Relaxed structures: C2/c SrSiO3(100) on C2/m Ca3V2O8(100)

1 cell of SrSiO3(100) on 2 of Ca3V2O8(100), with [010] along [001]; the film is strained by +0.8% and −1.2% in the plane and +0.2% along its normal. The learned potential PET-MAD placed the film on the substrate, for up to three pairs of terminations. DFT then relaxed up to 6 Å on each side of the interface, with the rest of the substrate held and the rest of the film rigid, and the same atoms of each slab alone.

The interface (30 Ca, 152 O, 24 Si, 24 Sr and 20 V atoms), relaxed in r2SCAN+rVV10:
250
Lattice="0 7.0354 0 -10.9668 0 0 0 0 57.6" pbc="T T F"
O -8.87 4.153 6.636
O -3.386 4.153 6.636
O -8.957 1.525 7.384
O -3.473 1.525 7.384
Ca -10.889 4.885 7.359
Ca -5.406 4.885 7.359
V -8.394 3.038 7.808
V -2.911 3.038 7.808
O -6.66 3.152 8.185
O -1.176 3.152 8.185
O -6.8 6.466 8.426
O -1.317 6.466 8.426
Ca -10.734 1.307 8.889
Ca -5.25 1.307 8.889
O -9.698 6.131 8.85
O -4.215 6.131 8.85
O -9.394 3.381 9.205
O -3.91 3.381 9.205
V -8.136 6.451 9.5
V -2.652 6.451 9.5
O -8.272 0.863 10.372
O -2.788 0.863 10.372
Ca -10.896 4.714 10.538
Ca -5.413 4.714 10.538
O -7.832 5.219 10.656
O -2.349 5.219 10.656
O -5.661 2.42 10.964
O -0.178 2.42 10.964
Ca -8.152 2.927 11.303
Ca -2.669 2.927 11.303
O -10.9 6.73 11.474
O -5.417 6.73 11.474
V -5.483 1.21 12.175
V 0 1.21 12.175
O -9.564 4.289 12.845
O -6.886 4.289 12.845
O -4.081 4.289 12.845
O -1.403 4.289 12.845
Ca -8.225 6.346 12.996
Ca -2.742 6.346 12.996
O -9.564 1.368 13.147
O -6.886 1.368 13.147
O -4.081 1.368 13.147
O -1.403 1.368 13.147
V -5.483 4.446 13.817
V 0 4.446 13.817
O -5.483 5.962 14.561
O 0 5.962 14.561
Ca -8.225 2.64 14.658
Ca -2.742 2.64 14.658
O -5.483 3.215 15.012
O 0 3.215 15.012
O -8.225 0.326 15.24
O -2.742 0.326 15.24
Ca -5.483 0.901 15.593
Ca 0 0.901 15.593
O -8.225 4.614 15.691
O -2.742 4.614 15.691
V -8.225 6.13 16.435
V -2.742 6.13 16.435
O -9.628 2.173 17.105
O -6.822 2.173 17.105
O -4.144 2.173 17.105
O -1.339 2.173 17.105
Ca -5.483 4.231 17.256
Ca 0 4.231 17.256
O -9.628 6.288 17.407
O -6.822 6.288 17.407
O -4.144 6.288 17.407
O -1.339 6.288 17.407
V -8.225 2.331 18.077
V -2.742 2.331 18.077
O -8.225 3.847 18.821
O -2.742 3.847 18.821
Ca -5.483 0.525 18.918
Ca 0 0.525 18.918
O -8.225 1.1 19.272
O -2.742 1.1 19.272
O -5.483 5.246 19.5
O 0 5.246 19.5
Ca -8.225 5.821 19.853
Ca -2.742 5.821 19.853
O -5.483 2.499 19.951
O 0 2.499 19.951
V -5.483 4.015 20.695
V 0 4.015 20.695
O -9.564 0.058 21.364
O -6.886 0.058 21.364
O -4.081 0.058 21.364
O -1.403 0.058 21.364
Ca -8.225 2.115 21.516
Ca -2.742 2.115 21.516
O -9.564 4.173 21.667
O -6.886 4.173 21.667
O -4.081 4.173 21.667
O -1.403 4.173 21.667
V -0.014 0.24 22.303
V -5.491 0.298 22.36
O -10.853 1.751 23.028
O -5.517 1.861 22.975
Ca -8.005 5.633 23.102
Ca -2.717 5.612 23.204
O -0.209 6.07 23.513
O -5.714 6.178 23.621
O -2.571 0.907 23.718
O -8.009 3.306 23.812
Ca -10.675 3.835 23.773
O -8.396 0.588 24.175
O -1.926 3.539 24.428
Ca -5.559 3.663 24.568
V -2.534 2.02 25.001
V -8.244 2.079 24.966
O -3.89 5.188 25.244
O -9.449 5.198 25.305
Ca -10.637 0.212 25.407
O -4.129 2.086 25.587
O -9.78 2.404 25.651
O -6.897 2.172 26.028
O -1.395 1.525 26.196
Ca -5.412 0.157 26.255
O -6.785 5.179 26.458
O -1.25 5.739 26.49
V -2.905 5.174 26.662
V -8.474 5.489 26.695
Ca -0.242 3.653 26.921
O -8.818 0.02 27.222
O -2.687 3.763 27.565
O -3.672 6.326 27.628
O -9.026 4.424 27.898
Ca -7.138 3.088 28.212
Sr -1.638 0.407 28.378
O -5.908 0.969 28.469
O -0.371 2.55 28.776
Si -4.944 1.418 29.664
O -3.366 1.219 29.817
Si -10.253 2.066 29.831
O -8.677 2.292 29.753
O -5.174 3.075 29.753
O -10.467 0.417 29.913
Sr -7.903 6.865 29.908
Sr -2.417 3.607 30.112
O -6.887 4.819 30.549
O -1.357 5.746 30.494
O -5.613 0.767 31.042
Si -5.566 4.081 31.029
Si -0.048 6.42 31.11
O -10.842 2.684 31.245
O -4.226 4.794 31.527
O -9.723 5.673 31.648
Sr -8.594 3.563 32.131
Sr -3.199 6.966 32.095
O -0.58 0.385 32.332
O -6.005 3.067 32.282
Si -6.146 1.41 32.49
O -2.165 2.453 32.543
O -7.699 1.083 32.589
Si -0.623 2.038 32.587
O -5.049 1.043 33.595
O -10.572 2.332 33.767
Sr -3.923 3.498 33.968
Sr -9.404 7.017 33.967
O -8.257 4.559 34.288
O -2.771 5.908 34.266
O -5.636 4.627 35.368
Si -7.196 4.948 35.41
Si -1.714 5.568 35.406
O -0.166 5.951 35.381
O -1.799 3.914 35.606
O -7.302 6.6 35.6
Sr -4.671 0.032 35.837
Sr -10.141 3.443 35.842
O -9.108 1.286 36.278
O -3.616 2.177 36.29
Si -7.802 0.571 36.83
Si -2.311 2.909 36.832
O -7.779 4.31 36.84
O -2.333 6.202 36.824
O -6.494 1.297 37.374
O -1.004 2.198 37.387
Sr -10.941 0.037 37.821
Sr -5.441 3.443 37.824
O -2.813 3.915 38.061
O -8.315 6.6 38.056
O -9.948 4.563 38.278
Si -8.399 4.946 38.256
Si -2.918 5.567 38.255
O -4.477 5.888 38.297
O -7.346 4.608 39.399
O -1.853 5.952 39.376
Sr -0.709 3.499 39.695
Sr -6.194 7.016 39.696
O -10.529 1.041 40.016
O -5.043 2.39 39.994
O -7.907 1.109 41.097
Si -9.468 1.43 41.139
Si -3.986 2.051 41.135
O -2.438 2.434 41.11
O -4.071 0.397 41.334
O -9.574 3.082 41.329
Sr -6.943 3.55 41.565
Sr -1.446 6.961 41.57
O -0.413 4.804 42.007
O -5.888 5.695 42.018
O -10.05 0.792 42.569
O -4.605 2.685 42.552
Si -10.074 4.089 42.559
Si -4.582 6.426 42.561
O -8.766 4.815 43.102
O -3.276 5.715 43.115
Sr -2.245 3.555 43.549
Sr -7.712 6.961 43.553
O -5.085 0.398 43.789
O -10.587 3.082 43.784
O -1.253 1.045 44.006
Si -10.671 1.428 43.984
Si -5.189 2.05 43.983
O -6.749 2.37 44.025
O -9.617 1.09 45.128
O -4.125 2.435 45.104
Sr -8.466 3.498 45.425
Sr -2.981 7.017 45.424
O -1.837 4.615 45.699
O -7.311 5.83 45.692
O -10.211 4.625 46.848
Si -0.796 4.997 46.848
Si -6.263 5.532 46.84
O -4.711 5.917 46.791
O -0.915 6.642 47.049
O -6.298 3.886 47.138
Sr -3.667 3.479 47.248
Sr -9.301 0.096 47.406
O -2.76 1.287 47.751
O -8.132 2.186 47.817
O -1.455 4.386 48.243
O -6.837 6.216 48.24
Si -1.397 0.624 48.304
Si -6.852 2.917 48.373
O -0.123 1.48 48.648
O -5.551 2.227 49.029
Sr -4.503 0.007 49.071
Sr -10.16 3.581 49.339
O -1.92 6.656 49.526
O -7.351 3.936 49.608
O -3.577 4.699 49.714
Si -1.97 5 49.729
Si -7.454 5.638 49.692
O -8.992 5.941 49.683
O -6.288 5.979 50.748
O -1.036 4.351 50.794
Sr -5.256 3.807 50.958

The strained slab of C2/c SrSiO3(100) alone (72 O, 24 Si and 24 Sr atoms), relaxed in r2SCAN+rVV10:
120
Lattice="0 7.0354 0 -10.9668 0 0 0 0 35.84" pbc="T T F"
Sr -1.652 0.283 6.662
O -5.871 0.829 6.818
O -0.613 2.44 6.859
O -3.33 1.184 7.908
Si -4.938 1.478 7.889
Si -10.419 2.115 7.926
O -8.881 2.434 7.93
O -10.522 0.418 8.029
O -4.997 3.133 8.089
Sr -7.729 0.072 8.295
Sr -2.402 3.519 8.555
O -1.361 5.741 8.591
O -6.797 5.002 8.975
Si -5.518 4.143 9.31
Si -0.059 6.429 9.252
O -5.456 0.867 9.37
O -0.077 2.693 9.374
O -9.75 5.692 9.819
O -4.151 4.803 9.854
Sr -8.585 3.606 10.227
Sr -3.244 6.991 10.37
O -0.621 0.366 10.48
O -6 3.123 10.56
O -7.667 1.103 10.761
Si -6.115 1.479 10.765
Si -0.651 2.01 10.776
O -2.205 2.399 10.821
O -5.069 1.1 11.911
O -10.565 2.314 11.92
Sr -3.932 3.501 12.19
Sr -9.414 7.02 12.189
O -8.267 4.562 12.51
O -2.781 5.911 12.488
O -5.645 4.631 13.591
Si -7.205 4.951 13.633
Si -1.724 5.572 13.628
O -0.175 5.955 13.604
O -1.808 3.918 13.828
O -7.311 6.603 13.822
Sr -4.68 0.036 14.059
Sr -10.151 3.447 14.064
O -9.117 1.29 14.5
O -3.626 2.181 14.512
O -2.342 6.206 15.046
Si -7.811 0.574 15.052
Si -2.32 2.912 15.055
O -7.788 4.314 15.063
O -6.503 1.3 15.596
O -1.013 2.201 15.609
Sr -10.95 0.041 16.043
Sr -5.45 3.447 16.047
O -2.823 3.919 16.283
O -8.325 6.603 16.278
O -9.957 4.566 16.5
Si -8.409 4.949 16.478
Si -2.927 5.571 16.477
O -4.486 5.891 16.519
O -7.355 4.611 17.622
O -1.862 5.956 17.598
Sr -0.718 3.502 17.918
Sr -6.204 7.019 17.919
O -10.538 1.045 18.239
O -5.052 2.394 18.216
O -7.917 1.113 19.319
O -2.447 2.437 19.332
Si -9.477 1.433 19.361
Si -3.995 2.054 19.357
O -4.08 0.4 19.556
O -9.583 3.085 19.551
Sr -6.952 3.553 19.788
Sr -1.456 6.964 19.793
O -0.422 4.807 20.229
O -5.897 5.699 20.241
O -10.06 0.796 20.791
O -4.614 2.688 20.775
Si -10.083 4.092 20.781
Si -4.592 6.43 20.783
O -8.775 4.818 21.325
O -3.285 5.719 21.337
Sr -2.255 3.559 21.771
Sr -7.722 6.965 21.775
O -5.095 0.401 22.012
O -10.596 3.086 22.006
O -1.262 1.048 22.228
Si -10.68 1.432 22.207
Si -5.199 2.053 22.206
O -6.758 2.374 22.248
O -4.134 2.438 23.327
O -9.627 1.093 23.35
Sr -8.476 3.501 23.647
Sr -2.99 7.02 23.646
O -1.846 4.618 23.921
O -7.32 5.834 23.915
O -4.721 5.92 25.014
O -10.22 4.629 25.07
Si -0.805 5 25.07
Si -6.272 5.535 25.062
O -0.925 6.646 25.271
O -6.308 3.89 25.361
Sr -3.677 3.482 25.471
Sr -9.31 0.1 25.628
O -2.769 1.291 25.973
O -8.141 2.189 26.04
Si -1.406 0.627 26.526
O -1.464 4.389 26.465
O -6.846 6.22 26.462
Si -6.861 2.92 26.596
O -0.132 1.484 26.87
Sr -4.512 0.011 27.294
O -5.56 2.231 27.251
Sr -10.169 3.585 27.561
O -1.93 6.659 27.748
O -7.36 3.94 27.83
O -3.587 4.702 27.937
Si -7.463 5.641 27.914
O -9.001 5.944 27.905
Si -1.979 5.003 27.951
O -1.045 4.355 29.017
O -6.297 5.983 28.97
Sr -5.266 3.81 29.181
